Relaxed structures: P-6m2 NbN(10-11) on P63/mmc Hf(0001)

6 cells of NbN(10-11) on 8 of Hf(0001), with [2-1-1-3] along [5-4-10]; the film is strained by +3.2% and +0.1% in the plane and −0.8% along its normal. The learned potential PET-MAD placed the film on the substrate, for up to three pairs of terminations. DFT then relaxed up to 6 Å on each side of the interface, with the rest of the substrate held and the rest of the film rigid, and the same atoms of each slab alone.

The strained slab of P-6m2 NbN(10-11) alone (42 N and 42 Nb atoms), relaxed in r2SCAN+rVV10:
84
Lattice="-1.5914 8.269 0 -7.9568 -2.7563 0 0 0 25.6" pbc="T T F"
Nb -3.262 -0.05 7.019
Nb -6.179 0.41 7.019
Nb -1.141 3.626 7.019
Nb -4.058 4.085 7.019
Nb -6.975 4.544 7.019
Nb -1.936 7.76 7.019
N -6.547 -1.785 7.334
N -1.507 1.431 7.334
N -4.425 1.89 7.334
N -7.342 2.35 7.333
N -2.303 5.565 7.334
N -5.22 6.025 7.334
Nb -5.012 -1.555 8.853
Nb -7.93 -1.096 8.853
Nb -2.89 2.12 8.854
Nb -5.808 2.579 8.854
Nb -8.725 3.039 8.854
Nb -3.686 6.254 8.854
N -3.27 -0.104 9.148
N -6.187 0.355 9.148
N -1.148 3.571 9.148
N -4.066 4.03 9.148
N -6.983 4.489 9.148
N -1.944 7.705 9.148
Nb -1.729 0.151 10.755
Nb -4.646 0.61 10.755
Nb -7.564 1.069 10.755
Nb -2.525 4.285 10.755
Nb -5.442 4.745 10.755
Nb -8.36 5.204 10.755
N -5.027 -1.63 11.067
N -7.945 -1.171 11.067
N -2.905 2.045 11.067
N -5.823 2.504 11.067
N -8.741 2.964 11.067
N -3.701 6.18 11.067
Nb -6.402 -0.894 12.644
Nb -1.363 2.322 12.644
Nb -4.281 2.781 12.644
Nb -7.198 3.241 12.644
Nb -2.159 6.456 12.644
Nb -5.076 6.916 12.644
N -1.743 0.082 12.959
N -4.661 0.542 12.959
N -7.578 1.001 12.959
N -2.539 4.217 12.959
N -5.457 4.676 12.959
N -8.374 5.135 12.959
Nb -0.2 0.363 14.538
Nb -3.117 0.822 14.538
Nb -6.035 1.282 14.538
Nb -0.995 4.497 14.538
Nb -3.913 4.957 14.538
Nb -6.83 5.416 14.538
N -6.418 -0.97 14.846
N -1.378 2.245 14.846
N -4.296 2.705 14.846
N -7.213 3.164 14.846
N -2.174 6.38 14.846
N -5.091 6.839 14.846
Nb -4.874 -0.697 16.449
Nb -7.791 -0.237 16.449
Nb -2.752 2.978 16.449
Nb -5.669 3.438 16.449
Nb -8.587 3.897 16.449
Nb -3.548 7.113 16.449
N -0.215 0.287 16.747
N -3.133 0.747 16.747
N -6.05 1.206 16.747
N -1.011 4.422 16.747
N -3.929 4.881 16.747
N -6.846 5.34 16.747
Nb -6.608 -2.115 18.303
Nb -1.569 1.101 18.303
Nb -4.486 1.56 18.303
Nb -7.404 2.02 18.303
Nb -2.365 5.235 18.303
Nb -5.282 5.695 18.303
N -4.911 -0.895 18.552
N -7.829 -0.436 18.552
N -2.789 2.78 18.552
N -5.707 3.239 18.552
N -8.624 3.699 18.552
N -3.585 6.914 18.552
